Relaxed structures from a DFT study of gaseous AlMe(hfac); name: (hexafluoroacetylacetonato)(methyl)aluminium

They can include metastable forms and fragments. An ion may have rearranged or come apart. Learned potentials proposed many of the starting structures.

The neutral form of AlMe(hfac) (1 Al, 6 C, 6 F, 4 H and 2 O atoms, doublet), relaxed in ωB97X-D3(BJ):
19
pbc="F F F"
Al -1.408 0.067 -0.872
C -3.032 0.153 -1.884
H -3.886 0.425 -1.244
H -3.249 -0.811 -2.37
H -2.954 0.913 -2.679
F -0.689 1.086 3.407
C 0.232 1.5 2.51
F 1.443 1.368 3.083
F 0.016 2.818 2.314
C 0.135 0.725 1.222
O -1.068 0.865 0.615
C 1.176 -0.053 0.727
C 1.102 -0.783 -0.456
C 2.239 -1.629 -0.97
F 3.309 -1.578 -0.155
F 2.64 -1.227 -2.195
F 1.877 -2.924 -1.087
O 0.015 -0.818 -1.263
H 2.102 -0.095 1.299

The cation of AlMe(hfac) (1 Al, 6 C, 6 F, 4 H and 2 O atoms, charge +1, singlet), relaxed in ωB97X-D3(BJ):
19
pbc="F F F"
Al 0.388 -0.159 1.666
C 0.796 -0.352 3.507
H 1.798 -0.792 3.637
H 0.767 0.622 4.019
H 0.068 -1.023 3.991
F -0.559 -3.281 -1.357
C 0.257 -2.328 -1.807
F 1.517 -2.758 -1.756
F -0.06 -2.028 -3.063
C 0.117 -1.088 -0.892
O 0.427 -1.32 0.337
C -0.311 0.142 -1.391
C -0.431 1.238 -0.539
C -0.911 2.616 -1.055
F 0.059 3.508 -0.859
F -1.207 2.558 -2.35
F -1.993 2.974 -0.366
O -0.168 1.226 0.723
H -0.554 0.245 -2.448

The anion of AlMe(hfac) (1 Al, 6 C, 6 F, 4 H and 2 O atoms, charge -1, singlet), relaxed in ωB97X-D3(BJ):
19
pbc="F F F"
Al -1.381 0.052 -0.83
C -3.023 0.148 -1.864
H -3.86 0.533 -1.26
H -3.302 -0.842 -2.261
H -2.897 0.821 -2.73
F -0.7 1.184 3.457
C 0.245 1.48 2.49
F 1.451 1.317 3.096
F 0.09 2.849 2.34
C 0.116 0.711 1.256
O -1.152 0.873 0.637
C 1.127 -0.071 0.711
C 1.097 -0.814 -0.463
C 2.222 -1.591 -0.976
F 3.304 -1.572 -0.153
F 2.693 -1.181 -2.213
F 1.946 -2.929 -1.196
O -0.037 -0.861 -1.317
H 2.06 -0.109 1.277
